Relaxed crystal structures

(NO)(ClF4) (I4cm), relaxed in HSE06+D3:
{"group": "I4cm", "cell": {"a": 6.083, "c": 11.007}, "sites": [["N", "4a", 0, 0, 0], ["Cl", "4b", 0.5, 0, 0.166], ["O", "4a", 0, 0, 0.4033], ["F", "8c", 0.1393, 0.6393, 0.2757], ["F", "8c", 0.1575, 0.6575, 0.0468]]}

AlNSCl3 (C2/m), relaxed in HSE06+D3:
{"group": "C2/m", "cell": {"a": 10.342, "b": 9.973, "c": 6.058, "beta": 107.23}, "sites": [["N", "4i", 0.1116, 0, 0.0707], ["S", "4i", 0.9914, 0, 0.1939], ["Al", "4i", 0.3019, 0, 0.2591], ["Cl", "4i", 0.2449, 0, 0.5724], ["Cl", "8j", 0.3953, 0.1759, 0.1982]]}

Cs2(NO2)Cl (Pmm2), relaxed in HSE06+D3:
{"group": "Pmm2", "cell": {"a": 3.948, "b": 9.108, "c": 4.164}, "sites": [["Cs", "2h", 0.5, 0.271, 0.5], ["Cl", "1b", 0, 0.5, -0.0029], ["N", "1a", 0, 0, 0.1373], ["O", "2g", 0, 0.1159, 0.9802]]}

Cs2(NO2)Cl (Amm2), relaxed in HSE06+D3:
{"group": "Amm2", "cell": {"a": 9.144, "b": 5.736, "c": 5.687}, "sites": [["Cs", "4c", 0.2719, 0, 0], ["N", "2a", 0, 0, 0.3837], ["Cl", "2b", 0.5, 0, 0.5011], ["O", "4c", 0.1153, 0, 0.4988]]}

Cs2(NO2)Cl (Pmc21), relaxed in HSE06+D3:
{"group": "Pmc2_1", "cell": {"a": 9.136, "b": 4.038, "c": 8.093}, "sites": [["Cs", "4c", 0.2717, 0.4953, 0.25], ["Cl", "2b", 0.5, -0.0029, -0.0005], ["N", "2a", 0, 0.1211, 0.057], ["O", "4c", 0.1154, 0.0047, 0.0006]]}

AlNS2Cl6 (Imm2), relaxed in HSE06+D3:
{"group": "Imm2", "cell": {"a": 7.438, "b": 7.953, "c": 10.203}, "sites": [["Al", "2a", 0, 0, 0], ["N", "2a", 0, 0, 0.3985], ["S", "4d", 0, 0.1884, 0.4262], ["Cl", "4c", 0.2331, 0, 0.8754], ["Cl", "4d", 0, 0.2253, 0.1139], ["Cl", "4d", 0, 0.2269, 0.6199]]}

Rb2(NO2)Cl (Pmc21), relaxed in HSE06+D3:
{"group": "Pmc2_1", "cell": {"a": 8.812, "b": 3.809, "c": 7.635}, "sites": [["Rb", "4c", 0.2738, 0.4955, 0.25], ["Cl", "2b", 0.5, 0.9944, -0.0014], ["N", "2a", 0, 0.1331, 0.0598], ["O", "4c", 0.1197, 0.0084, 0.0007]]}

K2(NO2)Cl (Pmc21), relaxed in HSE06+D3:
{"group": "Pmc2_1", "cell": {"a": 8.558, "b": 3.636, "c": 7.287}, "sites": [["K", "4c", 0.276, 0.4956, 0.25], ["Cl", "2b", 0.5, 0.9878, 0.9974], ["N", "2a", 0, 0.1492, 0.0632], ["O", "4c", 0.1233, 0.0184, 0.0015]]}

(NO)(ClF2) (P21/m), relaxed in HSE06+D3:
{"group": "P2_1/m", "cell": {"a": 4.006, "b": 9.871, "c": 4.534, "beta": 114.9}, "sites": [["Cl", "2c", 0, 0, 0.5], ["F", "4f", 0.8123, 0.107, 0.1376], ["N", "2e", 0.4417, 0.25, 0.1922], ["O", "2e", 0.508, 0.25, 0.4474]]}

Rb2(NO2)Cl (Cm), relaxed in HSE06+D3:
{"group": "Cm", "cell": {"a": 8.354, "b": 4.463, "c": 8.401, "beta": 102.6}, "sites": [["Rb", "2a", 0.774, 0, 0.278], ["Rb", "2a", 0.2246, 0, 0.7348], ["Cl", "2a", 0.5007, 0, 0.4995], ["N", "2a", 0.9887, 0, 0.0309], ["O", "2a", 0.1413, 0, 0.0684], ["O", "2a", 0.9267, 0, 0.8826]]}

Rb2(NO2)Cl (Pmn21), relaxed in HSE06+D3:
{"group": "Pmn2_1", "cell": {"a": 4.457, "b": 10.501, "c": 6.508}, "sites": [["Rb", "2a", 0, 0.151, 0.505], ["Rb", "2a", 0, 0.6049, 0.4859], ["Cl", "2a", 0, 0.6203, -0.0159], ["N", "2a", 0, 0.1153, 0.041], ["O", "2a", 0, 0.2227, 0.9591], ["O", "2a", 0, 0.0237, 0.9209]]}
